Relaxed structures: Fm-3m ZrC(100) on P63/mmc PdTe(10-10)

9 cells of ZrC(100) on 4 of PdTe(10-10), with [013] along [1-21-3]; the film is strained by +0.6% and −5.0% in the plane and +1.0% along its normal. The learned potential PET-MAD placed the film on the substrate, for up to three pairs of terminations. DFT then relaxed up to 6 Å on each side of the interface, with the rest of the substrate held and the rest of the film rigid, and the same atoms of each slab alone.

The interface (45 C, 32 Pd, 32 Te and 45 Zr atoms), relaxed in r2SCAN+rVV10:
154
Lattice="4.1701 5.7084 0 -12.5102 5.7084 0 0 0 38.4" pbc="T T F"
Te 0.007 1.414 6.679
Te -8.333 7.123 6.679
Te -4.163 7.123 6.679
Te 0.007 7.123 6.679
Pd -2.078 2.82 7.878
Pd -10.42 5.717 7.883
Pd -6.25 5.717 7.883
Pd -2.08 5.717 7.883
Pd 2.09 5.717 7.883
Pd -10.418 8.528 7.878
Pd -6.248 8.528 7.878
Pd -2.078 8.528 7.878
Te -8.335 4.269 8.898
Te -4.165 4.269 8.898
Te 0.005 4.269 8.898
Te -8.335 9.978 8.898
Te -2.084 1.422 10.275
Te -10.424 7.13 10.275
Te -6.254 7.13 10.275
Te -2.084 7.13 10.275
Pd -4.171 2.861 11.406
Pd -0.001 2.861 11.406
Pd -8.34 5.695 11.403
Pd -4.17 5.695 11.403
Pd 0 5.695 11.403
Pd -8.341 8.569 11.406
Pd -4.171 8.569 11.406
Pd -8.34 11.403 11.403
Te -6.255 4.281 12.601
Te -2.085 4.281 12.601
Te 2.085 4.281 12.601
Te -6.255 9.99 12.601
Te 0 1.427 13.805
Te -8.34 7.135 13.805
Te -4.17 7.135 13.805
Te 0 7.135 13.805
Pd -6.214 2.836 15.021
Pd -2.111 2.859 14.989
Pd 2.034 2.857 15.027
Pd -10.369 5.706 15.027
Pd -6.228 5.705 14.991
Pd -2.126 5.727 15.02
Pd 2.057 5.728 15.041
Pd -6.226 8.543 15.045
Te -8.336 9.991 16.026
Te -8.279 4.267 16.164
Te -4.169 4.28 16.236
Te -0.057 4.294 16.157
Te -10.42 7.142 17.392
Te -2.13 1.5 17.485
Te -6.201 7.063 17.494
Te -2.084 7.128 17.623
Pd -0.032 0.02 18.36
Pd -8.295 8.551 18.364
Pd -0.036 2.841 18.503
Pd -8.294 5.725 18.503
Pd 0.054 5.7 18.554
Pd -4.214 8.567 18.569
Pd -4.28 2.824 18.762
Pd -4.055 5.722 18.764
Te 2.103 4.232 19.455
Te -6.26 10.054 19.463
Te -2.205 4.039 20.027
Te -6.13 4.486 20.022
Zr -4.385 2.61 22.248
C -2.525 3.937 22.239
C -5.775 4.553 22.237
Zr -1.097 2.001 22.301
C 0.72 3.292 22.332
Zr 2.584 4.566 22.34
C -9.02 5.196 22.333
Zr -0.619 5.214 22.326
C -12.264 5.843 22.33
Zr -3.918 5.882 22.251
Zr -7.204 6.489 22.303
C 1.186 6.474 22.31
Zr -10.406 7.098 22.305
C -2.065 7.1 22.306
C -5.318 7.726 22.311
C -8.55 8.355 22.329
Zr -3.511 8.985 22.326
Zr -6.714 9.63 22.34
C -1.144 2.034 24.602
C -4.38 2.669 24.57
Zr 0.719 3.295 24.648
Zr -2.53 3.931 24.625
Zr -5.772 4.559 24.626
C 2.569 4.561 24.647
Zr -9.021 5.194 24.649
C -0.679 5.197 24.604
C -3.921 5.821 24.57
C -7.158 6.456 24.603
Zr 1.186 6.473 24.646
C -10.406 7.099 24.616
Zr -2.065 7.099 24.63
Zr -5.318 7.725 24.647
C -3.452 9.001 24.604
C -6.7 9.636 24.646
Zr -12.253 5.83 24.654
Zr -8.559 8.367 24.654
Zr -1.139 2.025 27.003
Zr -4.382 2.659 27.003
C 0.714 3.294 27.003
C -2.529 3.928 27.003
C -5.772 4.562 27.003
Zr 2.568 4.562 27.003
C -9.016 5.196 27.003
Zr -0.676 5.197 27.003
C -12.259 5.831 27.003
Zr -3.919 5.831 27.003
Zr -7.162 6.465 27.003
C 1.178 6.465 27.003
Zr -10.406 7.099 27.003
C -2.066 7.099 27.003
C -5.309 7.734 27.003
C -8.553 8.368 27.003
Zr -3.456 9.002 27.003
Zr -6.699 9.636 27.003
Zr 0.713 3.295 29.343
Zr -2.531 3.929 29.343
Zr -5.774 4.563 29.343
Zr -9.018 5.197 29.343
Zr -12.261 5.832 29.343
Zr 1.176 6.466 29.343
Zr -2.067 7.1 29.343
Zr -5.311 7.734 29.343
Zr -8.554 8.369 29.343
C -1.142 2.025 29.388
C -4.385 2.659 29.388
C 2.565 4.562 29.388
C -0.678 5.196 29.388
C -3.922 5.83 29.388
C -7.165 6.465 29.388
C -10.409 7.099 29.388
C -3.458 9.002 29.388
C -6.702 9.636 29.388
Zr -1.141 2.025 31.666
Zr -4.385 2.659 31.666
C 0.713 3.292 31.748
C -2.53 3.927 31.748
C -5.773 4.561 31.748
Zr 2.565 4.562 31.666
C -9.017 5.195 31.748
Zr -0.678 5.196 31.666
C -12.26 5.829 31.748
Zr -3.921 5.83 31.666
Zr -7.165 6.465 31.666
C 1.177 6.464 31.748
Zr -10.408 7.099 31.666
C -2.067 7.098 31.748
C -5.31 7.732 31.748
C -8.553 8.366 31.748
Zr -3.458 9.002 31.666
Zr -6.702 9.636 31.666

The strained slab of Fm-3m ZrC(100) alone (45 C and 45 Zr atoms), relaxed in r2SCAN+rVV10:
90
Lattice="4.1701 5.7084 0 -12.5102 5.7084 0 0 0 23.04" pbc="T T F"
Zr -1.134 2.022 6.843
Zr -4.377 2.657 6.843
C 0.72 3.29 6.809
C -2.523 3.924 6.809
C -5.767 4.559 6.809
Zr 2.573 4.559 6.843
C -9.01 5.193 6.809
Zr -0.67 5.194 6.843
C -12.253 5.827 6.808
Zr -3.914 5.828 6.843
Zr -7.157 6.462 6.843
C 1.184 6.461 6.808
Zr -10.4 7.097 6.843
C -2.06 7.096 6.809
C -5.303 7.73 6.808
C -8.547 8.364 6.808
Zr -3.45 8.999 6.843
Zr -6.694 9.634 6.843
C -1.133 2.022 9.131
C -4.377 2.656 9.131
C 2.573 4.559 9.131
C -0.67 5.194 9.131
C -3.914 5.828 9.131
C -7.157 6.462 9.131
C -10.4 7.096 9.131
C -3.45 8.999 9.131
C -6.694 9.633 9.131
Zr 0.72 3.291 9.157
Zr -2.523 3.925 9.157
Zr -5.767 4.559 9.157
Zr -9.01 5.194 9.157
Zr -12.254 5.828 9.157
Zr 1.183 6.462 9.157
Zr -2.06 7.096 9.157
Zr -5.303 7.731 9.157
Zr -8.547 8.365 9.157
Zr -1.134 2.022 11.52
Zr -4.377 2.657 11.52
C 0.72 3.291 11.52
C -2.524 3.925 11.52
C -5.767 4.559 11.52
Zr 2.573 4.559 11.52
C -9.01 5.194 11.52
Zr -0.67 5.194 11.52
C -12.254 5.828 11.52
Zr -3.914 5.828 11.52
Zr -7.157 6.462 11.52
C 1.183 6.462 11.52
Zr -10.4 7.097 11.52
C -2.06 7.097 11.52
C -5.304 7.731 11.52
C -8.547 8.365 11.52
Zr -3.45 8.999 11.52
Zr -6.694 9.634 11.52
C -1.136 2.022 13.904
C -4.38 2.656 13.904
Zr 0.718 3.292 13.859
Zr -2.525 3.926 13.859
Zr -5.769 4.561 13.859
C 2.571 4.559 13.904
Zr -9.012 5.195 13.859
C -0.673 5.193 13.904
Zr -12.256 5.829 13.859
C -3.916 5.828 13.904
C -7.16 6.462 13.904
Zr 1.181 6.463 13.859
C -10.403 7.096 13.904
Zr -2.062 7.097 13.859
Zr -5.305 7.732 13.859
Zr -8.549 8.366 13.859
C -3.453 8.999 13.904
C -6.696 9.633 13.904
Zr -1.136 2.022 16.183
Zr -4.379 2.656 16.183
Zr 2.571 4.559 16.183
Zr -0.673 5.193 16.183
Zr -3.916 5.828 16.183
Zr -7.159 6.462 16.183
Zr -10.403 7.096 16.183
Zr -3.453 8.999 16.183
Zr -6.696 9.633 16.183
C 0.719 3.29 16.265
C -2.525 3.924 16.265
C -5.768 4.558 16.265
C -9.011 5.192 16.265
C -12.255 5.827 16.265
C 1.182 6.461 16.265
C -2.061 7.095 16.265
C -5.305 7.729 16.265
C -8.548 8.364 16.265
